Relaxed structures: Fm-3m BaO(100) on P4mm BaTiO3(100)

1 cell of BaO(100) on 1 of BaTiO3(100), with [01-1] along [010]; the film is strained by +3.5% and +1.9% in the plane and −1.5% along its normal. The learned potential PET-MAD placed the film on the substrate, for up to three pairs of terminations. DFT then relaxed up to 6 Å on each side of the interface, with the rest of the substrate held and the rest of the film rigid, and the same atoms of each slab alone.

The interface (12 Ba, 22 O and 5 Ti atoms), relaxed in r2SCAN+rVV10:
39
Lattice="3.9762 0 0 0 4.0379 0 0 0 50.4" pbc="T T F"
Ba 0.01 0.02 7.219
O 1.981 1.968 7.173
O 3.968 1.98 9.084
Ti 2.004 2.074 9.066
O 1.986 3.969 9.076
Ba 0.004 0.014 11.124
O 1.986 1.972 11.113
O 0 1.974 13.084
Ti 1.988 2.087 13.084
O 1.988 3.953 13.084
Ba 0 0.013 15.072
O 1.988 1.974 15.072
O 0 1.974 17.06
Ti 1.988 2.087 17.06
O 1.988 3.953 17.06
Ba 0 0.013 19.048
O 1.988 1.974 19.048
O 3.938 1.977 21.036
Ti 2.043 2.092 21.038
O 1.975 3.951 21.035
Ba 0.018 0.012 23.011
O 1.969 1.974 23.022
O 3.943 1.985 25.026
Ti 2.039 2.079 25.038
O 1.98 3.966 25.028
Ba 0.011 0.006 26.923
O 1.971 1.978 26.981
O 3.975 0.003 29.698
Ba 1.995 2.019 29.683
O 1.992 2.017 32.383
Ba 0.004 4.036 32.383
Ba 1.992 2.017 35.1
O 0.004 4.036 35.1
O 1.992 2.017 37.818
Ba 0.004 4.036 37.818
Ba 1.997 2.021 40.553
O 3.966 4.037 40.609
O 1.983 2.004 43.106
Ba 0.002 4.035 43.222

The strained slab of Fm-3m BaO(100) alone (7 Ba and 7 O atoms), relaxed in r2SCAN+rVV10:
14
Lattice="3.9762 0 0 0 4.0379 0 0 0 30.24" pbc="T T F"
Ba 0.018 4.034 7.017
O 1.816 2.013 7.133
O 3.963 4.032 9.617
Ba 1.999 2.017 9.682
O 1.981 2.017 12.41
Ba 3.969 4.036 12.41
Ba 1.981 2.017 15.127
O 3.969 4.036 15.127
O 1.981 2.017 17.845
Ba 3.969 4.036 17.845
Ba 1.986 2.021 20.58
O 3.955 4.037 20.636
O 1.971 2.004 23.133
Ba 3.967 4.035 23.249
